Relaxed structures: Fm-3m Al(110) on P42/mnm CrO2(110)

3 cells of Al(110) on 2 of CrO2(110), with [1-10] along [001]; the film is strained by +4.4% and +3.6% in the plane and −2.5% along its normal. The learned potential PET-MAD placed the film on the substrate, for up to three pairs of terminations. DFT then relaxed up to 6 Å on each side of the interface, with the rest of the substrate held and the rest of the film rigid, and the same atoms of each slab alone.

The interface (Al27Cr16O32), relaxed in r2SCAN+rVV10:
75
Lattice="2.9141 0 0 0 12.4628 0 0 0 38.4" pbc="T T F"
O 0 0 7.101
O 0 6.231 7.101
Cr 1.457 0 8.331
O 1.457 1.886 8.331
Cr 0 3.116 8.331
O 1.457 4.346 8.331
Cr 1.457 6.231 8.331
O 1.457 8.117 8.331
Cr 0 9.347 8.331
O 1.457 10.577 8.331
O 0 0 9.561
O 0 6.231 9.561
O 0 3.116 10.217
O 0 9.347 10.217
Cr 0 0 11.447
O 1.457 1.23 11.447
Cr 1.457 3.116 11.447
O 1.457 5.002 11.447
Cr 0 6.231 11.447
O 1.457 7.461 11.447
Cr 1.457 9.347 11.447
O 1.457 11.233 11.447
O 0 3.116 12.677
O 0 9.347 12.677
O 0 0 13.333
O 0 6.231 13.333
Cr 1.458 0 14.527
Cr 1.458 6.232 14.519
O 1.456 1.886 14.574
Cr 2.912 3.116 14.571
O 1.456 4.346 14.574
O 1.456 8.117 14.574
Cr 2.912 9.347 14.571
O 1.456 10.577 14.575
O 0 0 15.781
O 0 6.232 15.781
O 0.004 3.117 16.487
O 0.004 9.345 16.488
Cr 0.002 6.231 17.537
Cr 0.002 0 17.572
Cr 1.461 3.108 17.691
Cr 1.461 9.354 17.692
O 1.458 1.205 17.794
O 1.459 5.034 17.829
O 1.459 7.429 17.83
O 1.459 11.257 17.794
O 0.004 3.16 19.034
O 0.004 9.303 19.035
Al 0.003 4.037 20.516
Al 0.003 8.422 20.515
Al 0.001 12.461 20.592
Al 1.459 6.23 21.621
Al 1.459 2.039 21.957
Al 1.458 10.421 21.957
Al 0.001 4.158 23.281
Al 0.001 8.303 23.28
Al 0.001 12.461 23.339
Al 1.458 6.23 24.545
Al 1.458 2.098 24.648
Al 1.458 10.363 24.648
Al 0.001 -0.001 25.998
Al 0.001 4.153 25.998
Al 0.001 8.307 25.998
Al 1.456 2.074 27.397
Al 1.456 6.229 27.397
Al 1.456 10.383 27.397
Al 2.912 4.152 28.711
Al 2.912 8.307 28.711
Al 2.912 12.461 28.711
Al 1.452 2.076 30.188
Al 1.452 6.231 30.188
Al 1.452 10.385 30.188
Al 2.91 4.152 31.407
Al 2.91 8.307 31.407
Al 2.91 12.461 31.407

The strained slab of Fm-3m Al(110) alone (Al27), relaxed in r2SCAN+rVV10:
27
Lattice="2.9141 0 0 0 12.4628 0 0 0 24" pbc="T T F"
Al 0.003 0.001 6.586
Al 0.003 4.156 6.586
Al 0.003 8.31 6.586
Al 1.461 2.078 7.813
Al 1.461 6.233 7.813
Al 1.461 10.387 7.813
Al 0.004 0.002 9.292
Al 0.004 4.156 9.292
Al 0.004 8.31 9.292
Al 1.463 2.079 10.58
Al 1.463 6.234 10.58
Al 1.463 10.388 10.58
Al 0.007 0.002 11.991
Al 0.007 4.157 11.991
Al 0.007 8.311 11.991
Al 1.463 2.078 13.39
Al 1.463 6.232 13.39
Al 1.463 10.386 13.39
Al 0.004 0.001 14.704
Al 0.004 4.156 14.704
Al 0.004 8.31 14.704
Al 1.458 2.08 16.181
Al 1.458 6.234 16.181
Al 1.458 10.388 16.181
Al 0.003 0.001 17.4
Al 0.003 4.156 17.4
Al 0.003 8.31 17.4
